Relaxed crystal structures

Y(SH)S (P21/m), relaxed in r2SCAN:
{"group": "P2_1/m", "cell": {"a": 5.385, "b": 4.182, "c": 7.211, "beta": 109.21}, "sites": [["Y", "2e", 0.1703, 0.25, 0.3183], ["H", "2e", 0.5052, 0.25, 0.9232], ["S", "2e", 0.7212, 0.25, 0.425], ["S", "2e", 0.7601, 0.25, 0.939]]}

CsYS2 (R-3m), relaxed in r2SCAN:
{"group": "R-3m", "cell": {"a": 4.088, "c": 24.175}, "sites": [["Cs", "3a", 0, 0, 0], ["Y", "3b", 0, 0, 0.5], ["S", "6c", 0, 0, 0.2272]]}

CsYMgSe3 (Cmcm), relaxed in r2SCAN:
{"group": "Cmcm", "cell": {"a": 4.254, "b": 16.059, "c": 11.187}, "sites": [["Cs", "4c", 0, 0.7397, 0.25], ["Y", "4a", 0, 0, 0], ["Mg", "4c", 0, 0.461, 0.25], ["Se", "8f", 0, 0.3838, 0.0537], ["Se", "4c", 0, 0.053, 0.25]]}

CsY2CuS4 (Cmcm), relaxed in r2SCAN:
{"group": "Cmcm", "cell": {"a": 4.001, "b": 14.035, "c": 13.839}, "sites": [["Cs", "4c", 0, 0.3949, 0.25], ["Y", "8f", 0, 0.1343, 0.0609], ["Cu", "4c", 0, 0.6692, 0.25], ["S", "4c", 0, 0.0841, 0.25], ["S", "8f", 0, 0.2439, 0.606], ["S", "4b", 0, 0.5, 0]]}

CsYBeSe3 (Cmcm), relaxed in r2SCAN:
{"group": "Cmcm", "cell": {"a": 4.054, "b": 16.027, "c": 10.853}, "sites": [["Cs", "4c", 0, 0.738, 0.25], ["Y", "4a", 0, 0, 0], ["Be", "4c", 0, 0.4596, 0.25], ["Se", "8f", 0, 0.3865, 0.0757], ["Se", "4c", 0, 0.0477, 0.25]]}

RbYZnSe3 (Cmcm), relaxed in r2SCAN:
{"group": "Cmcm", "cell": {"a": 4.14, "b": 15.297, "c": 10.957}, "sites": [["Rb", "4c", 0, 0.7444, 0.25], ["Y", "4a", 0, 0, 0], ["Zn", "4c", 0, 0.462, 0.25], ["Se", "8f", 0, 0.378, 0.0621], ["Se", "4c", 0, 0.0598, 0.25]]}
